Relaxed structures from a DFT study of the Ir2Si-terminated MnP-type IrSi(101) / 7 atomic planes of N-terminated rock-salt TiN(111) / Ir2Si-terminated MnP-type IrSi(101) junction

They can include metastable forms and reference structures, such as a clean host or a free molecule. Learned potentials proposed many of the starting structures, and made any amorphous part.

The stack (97 Ir, 56 N, 97 Si and 42 Ti atoms), relaxed in r2SCAN under constraints:
292
Lattice="10.6633 0 0 2.5709 10.2032 0 0 0 46" pbc="T T F"
Ir 5.678 0.813 6.5
Ir 10.003 2.099 6.511
Ir 3.655 3.363 6.5
Ir 7.98 4.65 6.511
Ir 1.632 5.914 6.5
Ir 5.956 7.201 6.511
Ir 10.272 8.465 6.5
Ir 3.933 9.751 6.511
Si 7.609 2.291 6.714
Si 5.586 4.842 6.714
Si 3.563 7.393 6.714
Si 12.203 9.943 6.714
Si 1.801 1.937 7.24
Si 10.441 4.487 7.24
Si 8.418 7.038 7.24
Si 6.395 9.589 7.24
Si 4.341 1.831 8.22
Si 2.318 4.382 8.22
Si 10.958 6.933 8.22
Si 8.935 9.483 8.22
Si 9.195 1.477 8.746
Si 7.172 4.027 8.746
Si 5.149 6.578 8.746
Si 3.126 9.129 8.746
Ir 6.802 1.669 8.949
Ir 4.779 4.219 8.949
Ir 2.756 6.77 8.949
Ir 11.396 9.321 8.949
Ir 2.486 0.404 8.96
Ir 11.127 2.955 8.96
Ir 9.103 5.506 8.96
Ir 7.08 8.057 8.96
Ir 10.608 0.494 10.654
Ir 4.27 1.781 10.665
Ir 8.585 3.045 10.654
Ir 2.247 4.331 10.665
Ir 6.562 5.596 10.654
Ir 10.887 6.882 10.665
Ir 4.539 8.147 10.654
Ir 8.864 9.433 10.665
Si 1.876 1.973 10.868
Si 10.517 4.523 10.868
Si 8.493 7.074 10.868
Si 6.47 9.625 10.868
Si 6.731 1.618 11.394
Si 4.708 4.169 11.394
Si 2.685 6.72 11.394
Si 11.325 9.271 11.394
Si 3.164 9.133 12.315
Si 9.306 1.525 12.367
Si 7.263 4.098 12.368
Si 5.205 6.603 12.376
Si 8.028 8.895 12.842
Si 3.571 1.164 12.916
Si 1.448 3.608 12.894
Si 10.014 6.24 12.927
Ir 7.385 0.143 13.134
Ir 1.202 1.215 13.058
Ir 5.433 2.622 13.139
Ir 9.724 3.904 13.109
Ir 3.381 5.159 13.106
Ir 7.594 6.574 13.063
Ir 11.943 7.683 13.112
Ir 5.693 9.071 13.135
Ir 9.484 1.307 14.731
Ir 2.897 2.66 14.75
Ir 7.025 4.25 14.735
Ir 9.252 7.979 14.719
Ir 3.157 9.015 14.715
Ir 11.642 5.069 14.832
Ir 5.121 6.668 14.842
Si 2.732 6.662 14.96
Si 11.312 9.295 14.957
Si 7.036 1.813 15.053
Si 4.709 4.253 15.127
Ir 4.699 0.386 15.171
Si 9.207 3.589 15.432
Si 1.156 1.08 15.496
Si 7.483 6.484 15.548
Si 5.562 9.01 15.622
Si 10.26 6.436 16.101
Si 1.538 3.396 16.5
Si 8.152 8.944 16.595
Si 2.248 8.427 16.819
Ir 10.484 8.513 17.133
Ir 1.946 6.216 17.238
Ir 6.551 1.02 17.284
Ir 3.656 3.873 17.252
Ir 10.381 4.536 17.304
Ir 4.083 9.633 17.338
Si 4.171 1.521 17.407
Ir 10.628 1.781 17.39
Ir 7.656 4.942 17.41
Si 4.339 6.158 17.396
Ir 6.353 7.601 17.408
Si 5.949 3.351 17.651
Si 8.966 0.223 17.818
Si 8.422 2.66 17.821
N 3.648 1.155 19.088
N 4.832 6.351 19.138
N 9.842 7.797 19.227
N 6.949 8.435 19.209
N 0.677 1.91 19.34
N 2.846 4.031 19.281
N 10.542 4.778 19.329
N 7.713 5.544 19.333
N 2.014 6.959 19.262
N 4.055 9.226 19.311
N 6.493 0.497 19.403
N 5.718 3.348 19.407
N 8.48 2.611 19.536
N 11.83 10.026 19.474
Ti 4.417 4.59 20.237
Ti 1.581 5.32 20.169
Ti 9.39 6.133 20.159
Ti 11.461 8.214 20.224
Ti 8.601 8.996 20.189
Ti 5.745 9.693 20.164
Ti 0.331 0.242 20.332
Ti 2.357 2.416 20.262
Ti 6.498 6.799 20.266
Ti 5.266 1.645 20.367
Ti 10.201 3.149 20.361
Ti 7.324 3.94 20.395
Ti 3.642 7.527 20.351
Ti 8.064 0.94 20.578
N 1.955 0.703 21.575
N 4.006 2.878 21.594
N 1.165 3.605 21.59
N 6.068 5.082 21.619
N 3.223 5.783 21.572
N 11.031 6.523 21.56
N 8.169 7.257 21.555
N 5.29 7.984 21.552
N 2.412 8.707 21.603
N 7.362 10.166 21.572
N 9.744 1.426 21.71
N 6.845 2.159 21.712
N 8.949 4.342 21.66
N 10.212 9.422 21.65
Ti 3.549 1.19 22.786
Ti 0.696 1.893 22.848
Ti 5.654 3.371 22.846
Ti 2.788 4.102 22.791
Ti 10.599 4.842 22.787
Ti 7.757 5.594 22.809
Ti 4.895 6.306 22.808
Ti 2.029 6.996 22.802
Ti 9.81 7.769 22.77
Ti 6.902 8.508 22.761
Ti 4.08 9.191 22.806
Ti 6.427 0.42 22.903
Ti 8.502 2.621 22.899
Ti 11.925 9.882 22.892
N 5.213 1.661 24.027
N 2.365 2.399 24.024
N 7.289 3.859 24.038
N 4.428 4.601 24.025
N 1.572 5.313 24.016
N 9.386 6.042 23.981
N 6.504 6.765 23.984
N 3.643 7.482 24.037
N 8.603 8.953 24.025
N 5.743 9.69 24.006
N 0.293 0.208 24.085
N 8.092 0.925 24.093
N 10.181 3.119 24.051
N 11.457 8.213 24.064
Ti 8.148 7.283 25.217
Ti 1.949 0.637 25.265
Ti 1.149 3.595 25.343
Ti 8.923 4.277 25.293
Ti 3.232 5.752 25.34
Ti 10.983 6.525 25.277
Ti 9.739 1.396 25.415
Ti 6.845 2.105 25.436
Ti 4.001 2.851 25.375
Ti 6.042 4.968 25.378
Ti 5.323 7.926 25.371
Ti 2.432 8.684 25.406
Ti 7.348 10.099 25.391
Ti 10.235 9.396 25.486
N 6.958 8.437 26.242
N 6.435 0.422 26.336
N 3.566 1.206 26.31
N 8.522 2.662 26.318
N 5.628 3.341 26.269
N 2.75 4.131 26.274
N 10.571 4.816 26.261
N 7.76 5.606 26.267
N 4.874 6.25 26.336
N 9.778 7.685 26.301
N 4.105 9.174 26.274
N 11.904 9.939 26.412
N 0.777 1.835 26.543
N 1.991 7.02 26.471
Si 10.438 4.76 28.045
Si 8.074 5.677 27.978
Ir 10.018 0.523 28.197
Ir 3.877 1.907 28.237
Si 1.431 2.066 28.215
Ir 5.769 6.152 28.159
Si 12.235 6.624 28.152
Ir 4.307 8.669 28.187
Ir 8.426 3.249 28.29
Ir 2.213 4.317 28.299
Ir 8.551 10.003 28.273
Ir 9.94 7.2 28.36
Si 6.211 9.823 28.607
Si 6.506 1.946 28.977
Si 4.439 4.512 29.009
Si 10.84 9.409 29.169
Si 7.036 4.385 29.911
Si 2.842 9.303 29.879
Si 8.954 1.669 29.979
Si 4.701 7.031 29.991
Si 1.18 3.885 30.43
Ir 11.838 7.658 30.403
Si 7.753 9.076 30.438
Si 3.176 1.442 30.485
Ir 7.286 6.768 30.549
Ir 0.746 1.472 30.564
Ir 5.105 2.953 30.588
Si 9.643 6.289 30.562
Ir 5.278 9.308 30.74
Ir 7.003 0.417 30.781
Ir 9.54 3.932 30.752
Ir 3.071 5.392 30.765
Ir 2.544 2.914 32.34
Ir 6.823 4.308 32.339
Ir 9.137 8.037 32.317
Ir 2.748 9.272 32.317
Ir 4.564 0.441 32.369
Ir 8.943 1.6 32.404
Ir 11.183 5.489 32.365
Ir 4.832 6.835 32.387
Si 11.059 9.481 32.517
Si 6.536 1.942 32.614
Si 4.441 4.466 32.567
Si 2.417 6.958 32.557
Si 0.681 1.501 33.074
Si 9.313 4.04 33.102
Si 7.281 6.623 33.051
Si 5.297 9.193 33.136
Si 3.219 1.408 34.066
Si 1.196 3.959 34.066
Si 9.836 6.51 34.066
Si 7.813 9.061 34.066
Si 8.074 1.054 34.592
Si 6.051 3.605 34.592
Si 4.027 6.156 34.592
Si 12.668 8.706 34.592
Ir 5.68 1.246 34.795
Ir 10.005 2.532 34.806
Ir 3.657 3.797 34.795
Ir 7.982 5.083 34.806
Ir 1.634 6.348 34.795
Ir 5.959 7.634 34.806
Ir 10.274 8.898 34.795
Ir 3.936 10.185 34.806
Ir 9.487 0.072 36.5
Ir 3.148 1.358 36.511
Ir 7.464 2.622 36.5
Ir 1.125 3.909 36.511
Ir 5.441 5.173 36.5
Ir 9.765 6.46 36.511
Ir 3.417 7.724 36.5
Ir 7.742 9.01 36.511
Si 0.755 1.55 36.714
Si 9.395 4.101 36.714
Si 7.372 6.652 36.714
Si 5.349 9.202 36.714
Si 5.609 1.196 37.24
Si 3.586 3.746 37.24
Si 12.226 6.297 37.24
Si 10.203 8.848 37.24
Si 8.15 1.09 38.22
Si 6.126 3.641 38.22
Si 4.103 6.192 38.22
Si 12.743 8.742 38.22
Si 2.341 0.736 38.746
Si 10.981 3.286 38.746
Si 8.958 5.837 38.746
Si 6.935 8.388 38.746
Ir 10.611 0.928 38.949
Ir 8.588 3.478 38.949
Ir 6.564 6.029 38.949
Ir 4.541 8.58 38.949
Ir 4.272 2.214 38.96
Ir 2.249 4.765 38.96
Ir 10.889 7.316 38.96
Ir 8.866 9.867 38.96

The stack (95 Ir, 56 N, 95 Si and 42 Ti atoms), relaxed in r2SCAN under constraints:
288
Lattice="10.6633 0 0 2.5709 10.2032 0 0 0 46" pbc="T T F"
Ir 8.618 0.241 6.5
Ir 2.279 1.527 6.511
Ir 6.595 2.791 6.5
Ir 10.919 4.078 6.511
Ir 4.572 5.342 6.5
Ir 8.896 6.629 6.511
Ir 2.548 7.893 6.5
Ir 6.873 9.179 6.511
Si 10.549 1.719 6.714
Si 8.526 4.27 6.714
Si 6.503 6.821 6.714
Si 4.48 9.371 6.714
Si 4.74 1.365 7.24
Si 2.717 3.915 7.24
Si 11.357 6.466 7.24
Si 9.334 9.017 7.24
Si 7.28 1.259 8.22
Si 5.257 3.81 8.22
Si 3.234 6.361 8.22
Si 11.874 8.912 8.22
Si 1.472 0.905 8.746
Si 10.112 3.456 8.746
Si 8.089 6.006 8.746
Si 6.066 8.557 8.746
Ir 9.742 1.097 8.949
Ir 7.719 3.648 8.949
Ir 5.695 6.198 8.949
Ir 3.672 8.749 8.949
Ir 3.403 2.383 8.96
Ir 1.38 4.934 8.96
Ir 10.02 7.485 8.96
Ir 7.997 10.036 8.96
Ir 7.209 1.209 10.665
Ir 0.862 2.473 10.654
Ir 5.186 3.759 10.665
Ir 9.502 5.024 10.654
Ir 3.163 6.31 10.665
Ir 7.479 7.575 10.654
Ir 11.803 8.861 10.665
Ir 5.456 10.125 10.654
Si 4.816 1.401 10.868
Si 2.793 3.952 10.868
Si 11.433 6.502 10.868
Si 9.41 9.053 10.868
Si 9.671 1.046 11.394
Si 7.647 3.597 11.394
Si 5.624 6.148 11.394
Si 3.601 8.699 11.394
Si 1.628 0.983 12.352
Si 10.178 3.517 12.373
Si 8.131 6.04 12.387
Si 6.129 8.559 12.386
Si 6.496 0.516 12.875
Si 2.279 5.76 12.894
Si 11.006 8.279 12.922
Ir 4.07 0.638 13.041
Si 4.332 3.081 12.967
Ir 1.907 3.428 13.127
Ir 6.302 4.605 13.111
Ir 10.529 5.897 13.073
Ir 4.283 7.132 13.121
Ir 8.629 8.387 13.148
Ir 12.943 9.755 13.078
Ir 8.396 2.13 13.158
Ir 5.887 2.045 14.557
Ir 1.714 0.824 14.748
Ir 12.315 7.35 14.702
Si 10.002 1.228 14.759
Ir 3.386 4.965 14.948
Si 5.626 6.109 14.911
Ir 6.058 8.429 14.938
Si 3.683 8.771 14.866
Ir 10.453 9.879 14.883
Ir 8.017 6.036 15.006
Ir 10.019 3.703 15.143
Si 7.586 3.641 15.168
Si 4.059 0.8 15.449
Si 10.518 5.941 15.443
Si 1.742 3.286 15.534
Si 8.658 8.395 15.589
Si 4.495 3.237 16.086
Ir 9.157 1.396 16.894
Ir 2.486 8.499 16.887
Si 0.73 0.574 17.041
Si 2.961 6.15 17.019
Ir 10.516 7.57 16.962
Si 6.95 0.247 17.092
Ir 2.817 1.957 17.117
Ir 6.561 2.719 17.077
Ir 5.165 5.391 17.058
Si 4.875 7.853 17.074
Ir 7.243 9.565 17.052
Si 8.384 6.248 17.44
Si 9.915 3.629 17.55
N 8.768 4.745 18.367
N 1.451 0.856 18.681
N 11.217 3.751 18.736
N 2.708 5.896 18.737
N 7.792 7.297 18.741
N 9.824 9.696 18.728
N 3.521 2.968 18.791
N 10.635 6.751 18.817
N 4.981 8.144 18.797
N 4.427 0.109 18.904
N 9.306 1.714 18.92
N 5.819 5.236 18.914
N 12.737 8.878 18.875
N 6.516 2.282 18.988
Ti 5.21 3.518 19.642
Ti 4.483 6.387 19.731
Ti 11.53 10.168 19.673
Ti 3.175 1.304 19.818
Ti 2.308 4.213 19.775
Ti 12.265 7.217 19.841
Ti 9.455 8.018 19.774
Ti 6.621 8.605 19.833
Ti 10.229 5.129 19.874
Ti 3.703 9.335 19.856
Ti 6.011 0.645 20.001
Ti 10.961 2.093 19.958
Ti 8.076 2.752 20.042
Ti 7.335 5.728 20.029
N 10.55 0.372 21.115
N 4.807 1.843 21.14
N 1.947 2.547 21.086
N 4.034 4.735 21.051
N 11.842 5.484 21.083
N 6.122 6.915 21.14
N 3.294 7.645 21.078
N 11.057 8.429 21.1
N 8.202 9.096 21.125
N 5.337 9.831 21.124
N 7.712 1.118 21.17
N 9.741 3.323 21.176
N 6.899 4.02 21.175
N 8.987 6.211 21.154
Ti 1.56 0.893 22.328
Ti 3.571 3.016 22.289
Ti 11.41 3.794 22.331
Ti 5.698 5.193 22.339
Ti 2.803 6.008 22.264
Ti 10.607 6.652 22.327
Ti 4.908 8.105 22.338
Ti 12.712 8.891 22.296
Ti 9.831 9.628 22.32
Ti 4.388 0.095 22.374
Ti 9.348 1.53 22.385
Ti 6.473 2.392 22.404
Ti 8.577 4.502 22.435
Ti 7.805 7.463 22.368
N 10.985 2.064 23.548
N 2.405 4.259 23.497
N 4.472 6.468 23.544
N 12.29 7.175 23.517
N 3.687 9.348 23.525
N 6.046 0.621 23.57
N 3.179 1.358 23.561
N 8.114 2.801 23.62
N 5.27 3.536 23.57
N 10.197 5.011 23.594
N 7.336 5.712 23.607
N 9.404 7.909 23.565
N 6.549 8.628 23.591
N 11.483 10.092 23.55
Ti 4.046 4.764 24.673
Ti 11.07 8.388 24.706
Ti 10.558 0.32 24.831
Ti 4.794 1.868 24.807
Ti 11.845 5.425 24.751
Ti 5.341 9.862 24.813
Ti 7.654 1.119 24.947
Ti 1.944 2.517 24.869
Ti 9.773 3.276 24.86
Ti 8.995 6.197 24.93
Ti 6.119 6.927 24.868
Ti 3.233 7.606 24.905
Ti 8.169 9.086 24.906
Ti 6.905 4.022 25.095
N 1.54 0.847 25.78
N 11.44 3.779 25.791
N 5.658 5.246 25.832
N 2.825 5.926 25.765
N 7.754 7.437 25.835
N 12.647 8.872 25.757
N 9.872 9.561 25.788
N 9.368 1.597 25.929
N 6.417 2.27 25.884
N 3.61 3.12 25.883
N 8.613 4.541 25.927
N 4.402 0.215 25.96
N 10.714 6.614 26.037
N 4.861 8.225 25.969
Si 3.344 3.878 27.461
Si 4.943 0.211 27.622
Si 4.152 8.555 27.574
Si 9.905 9.488 27.566
Ir 1.03 0.649 27.686
Si 9.294 1.189 27.682
Ir 1.146 3.309 27.678
Ir 9.484 5.289 27.655
Ir 3.141 6.386 27.736
Si 11.459 6.817 27.686
Ir 6.929 1.717 27.836
Ir 5.596 4.488 27.757
Ir 7.861 7.941 27.804
Ir 12.286 9.03 27.818
Si 7.827 3.894 28.625
Si 6.025 6.559 28.592
Si 10.416 3.872 29.427
Si 2.055 1.541 29.485
Si 8.432 6.356 29.495
Si 6.544 8.953 29.455
Ir 8.783 2.18 29.924
Si 4.59 3.481 29.872
Ir 4.495 7.756 29.859
Si 6.756 0.813 30.039
Ir 4.366 1.017 29.96
Si 2.64 6.098 29.985
Si 11.349 8.589 29.951
Ir 10.836 6.206 30.107
Ir 2.122 3.832 30.233
Ir 9 8.668 30.248
Ir 2.614 10.066 30.162
Ir 6.534 4.971 30.291
Ir 1.874 1.218 31.838
Ir 6.039 2.488 31.792
Ir 10.305 3.757 31.826
Ir 4.053 5.084 31.83
Ir 2.066 7.583 31.796
Ir 6.255 8.93 31.818
Ir 8.406 6.29 31.898
Ir 10.718 10.166 31.856
Si 10.095 1.4 31.987
Si 7.972 3.948 32.036
Si 3.907 9.104 31.999
Si 6.006 6.571 32.073
Si 4.24 1.07 32.559
Si 2.19 3.617 32.588
Si 10.843 6.161 32.572
Si 8.828 8.709 32.599
Si 6.762 0.958 33.543
Si 4.739 3.509 33.543
Si 2.716 6.06 33.543
Si 11.356 8.61 33.543
Si 0.953 0.604 34.069
Si 9.594 3.154 34.069
Si 7.57 5.705 34.069
Si 5.547 8.256 34.069
Ir 9.223 0.796 34.272
Ir 2.885 2.082 34.283
Ir 7.2 3.346 34.272
Ir 11.525 4.633 34.283
Ir 5.177 5.897 34.272
Ir 9.502 7.184 34.283
Ir 3.154 8.448 34.272
Ir 7.479 9.734 34.283
Ir 6.691 0.908 35.988
Ir 11.007 2.172 35.977
Ir 4.668 3.458 35.988
Ir 8.984 4.723 35.977
Ir 2.645 6.009 35.988
Ir 6.96 7.274 35.977
Ir 11.285 8.56 35.988
Ir 4.937 9.824 35.977
Si 4.298 1.1 36.191
Si 2.275 3.65 36.191
Si 10.915 6.201 36.191
Si 8.892 8.752 36.191
Si 9.152 0.745 36.717
Si 7.129 3.296 36.717
Si 5.106 5.847 36.717
Si 3.083 8.398 36.717
Si 1.029 0.64 37.697
Si 9.669 3.19 37.697
Si 7.646 5.741 37.697
Si 5.623 8.292 37.697
Si 5.884 0.285 38.223
Si 3.861 2.836 38.223
Si 1.837 5.387 38.223
Si 10.478 7.938 38.223
Ir 3.49 0.477 38.426
Ir 7.815 1.764 38.437
Ir 1.467 3.028 38.426
Ir 5.792 4.314 38.437
Ir 10.107 5.579 38.426
Ir 3.769 6.865 38.437
Ir 8.084 8.13 38.426
Ir 12.409 9.416 38.437

One of the parted halves (48 Ir and 48 Si atoms), relaxed in r2SCAN with the first 48 atoms held:
96
Lattice="10.6633 0 0 2.5709 10.2032 0 0 0 46" pbc="T T F"
Ir 8.618 0.241 6.5
Ir 2.279 1.527 6.511
Ir 6.595 2.791 6.5
Ir 10.919 4.078 6.511
Ir 4.572 5.342 6.5
Ir 8.896 6.629 6.511
Ir 2.548 7.893 6.5
Ir 6.873 9.179 6.511
Si 10.549 1.719 6.714
Si 8.526 4.27 6.714
Si 6.503 6.821 6.714
Si 4.48 9.371 6.714
Si 4.74 1.365 7.24
Si 2.717 3.915 7.24
Si 11.357 6.466 7.24
Si 9.334 9.017 7.24
Si 7.28 1.259 8.22
Si 5.257 3.81 8.22
Si 3.234 6.361 8.22
Si 11.874 8.912 8.22
Si 1.472 0.905 8.746
Si 10.112 3.456 8.746
Si 8.089 6.006 8.746
Si 6.066 8.557 8.746
Ir 9.742 1.097 8.949
Ir 7.719 3.648 8.949
Ir 5.695 6.198 8.949
Ir 3.672 8.749 8.949
Ir 3.403 2.383 8.96
Ir 1.38 4.934 8.96
Ir 10.02 7.485 8.96
Ir 7.997 10.036 8.96
Ir 7.209 1.209 10.665
Ir 0.862 2.473 10.654
Ir 5.186 3.759 10.665
Ir 9.502 5.024 10.654
Ir 3.163 6.31 10.665
Ir 7.479 7.575 10.654
Ir 11.803 8.861 10.665
Ir 5.456 10.125 10.654
Si 4.816 1.401 10.868
Si 2.793 3.952 10.868
Si 11.433 6.502 10.868
Si 9.41 9.053 10.868
Si 9.671 1.046 11.394
Si 7.647 3.597 11.394
Si 5.624 6.148 11.394
Si 3.601 8.699 11.394
Si 1.541 0.955 12.36
Si 10.209 3.506 12.362
Si 8.178 6.035 12.357
Si 6.14 8.595 12.368
Si 6.376 0.566 12.883
Si 4.415 3.118 12.891
Si 10.969 8.261 12.885
Si 2.391 5.709 12.958
Ir 3.965 0.766 13.117
Ir 8.337 2.058 13.105
Ir 2.045 3.357 13.099
Ir 6.356 4.587 13.101
Ir 10.669 5.9 13.088
Ir 4.28 7.177 13.102
Ir 8.557 8.399 13.12
Ir 12.906 9.761 13.096
Ir 1.382 1.069 14.786
Ir 5.812 2.044 14.793
Ir 10.196 3.465 14.795
Ir 3.965 4.609 14.8
Ir 8.269 5.842 14.775
Ir 12.331 7.451 14.77
Ir 5.953 8.515 14.806
Ir 10.273 9.838 14.792
Si 9.68 1.117 14.985
Si 7.767 3.55 14.99
Si 5.883 6.174 15
Si 3.651 8.894 15
Si 3.895 0.714 15.578
Si 2.046 3.371 15.559
Si 10.665 5.908 15.551
Si 8.486 8.314 15.569
Si 2.659 5.918 16.414
Si 6.445 0.577 16.722
Si 4.611 3.137 16.683
Si 11.059 8.411 16.668
Si 5.098 7.81 17.044
Si 0.676 0.512 17.14
Ir 8.923 0.629 17.124
Ir 7.102 2.924 17.127
Ir 11.433 4.442 17.132
Si 7.544 5.294 17.121
Ir 5.253 5.433 17.129
Ir 2.775 8.446 17.118
Ir 7.149 9.353 17.128
Ir 2.662 1.846 17.166
Si 9.516 2.962 17.18
Ir 9.328 6.865 17.168

One of the parted halves (48 Ir, 56 N, 48 Si and 42 Ti atoms), relaxed in r2SCAN with the first 48 atoms held:
194
Lattice="10.6633 0 0 2.5709 10.2032 0 0 0 46" pbc="T T F"
Si 6.762 0.958 33.543
Si 4.739 3.509 33.543
Si 2.716 6.06 33.543
Si 11.356 8.61 33.543
Si 0.953 0.604 34.069
Si 9.594 3.154 34.069
Si 7.57 5.705 34.069
Si 5.547 8.256 34.069
Ir 9.223 0.796 34.272
Ir 2.885 2.082 34.283
Ir 7.2 3.346 34.272
Ir 11.525 4.633 34.283
Ir 5.177 5.897 34.272
Ir 9.502 7.184 34.283
Ir 3.154 8.448 34.272
Ir 7.479 9.734 34.283
Ir 6.691 0.908 35.988
Ir 11.007 2.172 35.977
Ir 4.668 3.458 35.988
Ir 8.984 4.723 35.977
Ir 2.645 6.009 35.988
Ir 6.96 7.274 35.977
Ir 11.285 8.56 35.988
Ir 4.937 9.824 35.977
Si 4.298 1.1 36.191
Si 2.275 3.65 36.191
Si 10.915 6.201 36.191
Si 8.892 8.752 36.191
Si 9.152 0.745 36.717
Si 7.129 3.296 36.717
Si 5.106 5.847 36.717
Si 3.083 8.398 36.717
Si 1.029 0.64 37.697
Si 9.669 3.19 37.697
Si 7.646 5.741 37.697
Si 5.623 8.292 37.697
Si 5.884 0.285 38.223
Si 3.861 2.836 38.223
Si 1.837 5.387 38.223
Si 10.478 7.938 38.223
Ir 3.49 0.477 38.426
Ir 7.815 1.764 38.437
Ir 1.467 3.028 38.426
Ir 5.792 4.314 38.437
Ir 10.107 5.579 38.426
Ir 3.769 6.865 38.437
Ir 8.084 8.13 38.426
Ir 12.409 9.416 38.437
N 4.413 0.174 18.913
N 1.546 0.901 18.9
N 9.34 1.636 18.907
N 6.487 2.366 18.918
N 3.626 3.091 18.905
N 11.413 3.82 18.899
N 8.553 4.55 18.92
N 5.702 5.278 18.914
N 2.834 6.007 18.894
N 10.623 6.736 18.904
N 7.768 7.463 18.917
N 4.911 8.19 18.912
N 12.707 8.923 18.898
N 9.839 9.654 18.912
Ti 10.999 2.14 19.65
Ti 2.412 4.327 19.641
Ti 12.284 7.241 19.641
Ti 6.062 0.696 19.667
Ti 3.199 1.413 19.655
Ti 8.138 2.878 19.68
Ti 5.276 3.607 19.673
Ti 10.208 5.057 19.658
Ti 7.348 5.79 19.684
Ti 4.487 6.511 19.663
Ti 9.42 7.978 19.661
Ti 6.559 8.702 19.67
Ti 3.697 9.427 19.656
Ti 11.498 10.161 19.651
N 10.551 0.388 21.196
N 7.695 1.117 21.218
N 4.84 1.845 21.206
N 1.962 2.572 21.184
N 9.75 3.295 21.208
N 6.907 4.032 21.219
N 4.05 4.771 21.187
N 11.833 5.493 21.186
N 8.967 6.221 21.221
N 6.128 6.95 21.214
N 3.254 7.679 21.19
N 11.048 8.407 21.2
N 8.188 9.131 21.221
N 5.332 9.868 21.203
Ti 4.405 0.186 22.327
Ti 1.564 0.886 22.307
Ti 9.36 1.612 22.312
Ti 3.602 3.069 22.326
Ti 11.418 3.803 22.303
Ti 5.701 5.247 22.35
Ti 2.825 5.982 22.275
Ti 10.607 6.721 22.314
Ti 7.75 7.462 22.319
Ti 12.701 8.886 22.295
Ti 9.84 9.662 22.321
Ti 6.474 2.37 22.351
Ti 8.561 4.533 22.383
Ti 4.904 8.172 22.36
N 10.969 2.089 23.536
N 2.407 4.273 23.511
N 12.268 7.19 23.53
N 3.677 9.378 23.544
N 11.47 10.103 23.533
N 6.046 0.635 23.57
N 3.179 1.359 23.557
N 8.124 2.816 23.598
N 5.287 3.546 23.569
N 10.193 5.013 23.561
N 7.341 5.741 23.606
N 4.479 6.481 23.559
N 9.409 7.911 23.56
N 6.535 8.653 23.583
Ti 4.039 4.768 24.732
Ti 11.845 5.43 24.746
Ti 10.561 0.328 24.801
Ti 4.796 1.88 24.836
Ti 1.942 2.542 24.838
Ti 11.059 8.35 24.841
Ti 8.165 9.098 24.849
Ti 7.653 1.116 24.923
Ti 9.761 3.264 24.893
Ti 8.968 6.196 24.914
Ti 6.12 6.914 24.902
Ti 3.244 7.613 24.866
Ti 5.334 9.872 24.864
Ti 6.894 4.017 25.027
N 1.53 0.872 25.779
N 11.428 3.8 25.793
N 5.671 5.249 25.844
N 2.818 5.938 25.779
N 7.76 7.464 25.837
N 12.651 8.891 25.761
N 9.85 9.568 25.802
N 9.358 1.602 25.931
N 6.432 2.279 25.887
N 3.606 3.126 25.913
N 8.609 4.545 25.912
N 4.398 0.219 25.969
N 10.712 6.63 26.038
N 4.864 8.23 25.98
Si 3.331 3.89 27.494
Si 4.933 0.218 27.631
Si 4.146 8.559 27.582
Si 9.891 9.496 27.584
Ir 1.018 0.649 27.677
Si 9.28 1.192 27.685
Ir 1.131 3.302 27.671
Ir 9.472 5.292 27.651
Ir 3.133 6.398 27.741
Si 11.454 6.814 27.701
Ir 6.921 1.719 27.846
Ir 5.598 4.486 27.765
Ir 7.851 7.937 27.812
Ir 12.271 9.036 27.816
Si 7.827 3.895 28.626
Si 6.015 6.56 28.6
Si 10.415 3.868 29.422
Si 2.034 1.517 29.485
Si 8.429 6.357 29.497
Si 6.54 8.961 29.461
Ir 8.774 2.184 29.932
Si 4.601 3.487 29.873
Ir 4.488 7.763 29.866
Si 6.742 0.811 30.049
Ir 4.351 1.034 29.966
Si 2.636 6.092 29.985
Si 11.345 8.583 29.955
Ir 10.832 6.198 30.107
Ir 2.136 3.815 30.218
Ir 2.606 10.067 30.162
Ir 6.54 4.971 30.294
Ir 9.001 8.663 30.25
Ir 1.865 1.22 31.841
Ir 6.037 2.494 31.794
Ir 10.314 3.751 31.824
Ir 4.055 5.083 31.828
Ir 2.064 7.581 31.795
Ir 6.253 8.939 31.821
Ir 8.408 6.288 31.899
Ir 10.716 10.162 31.858
Si 10.089 1.397 31.989
Si 7.977 3.947 32.038
Si 3.903 9.104 31.999
Si 6.008 6.576 32.071
Si 4.239 1.072 32.56
Si 2.191 3.618 32.584
Si 10.842 6.16 32.572
Si 8.825 8.707 32.599
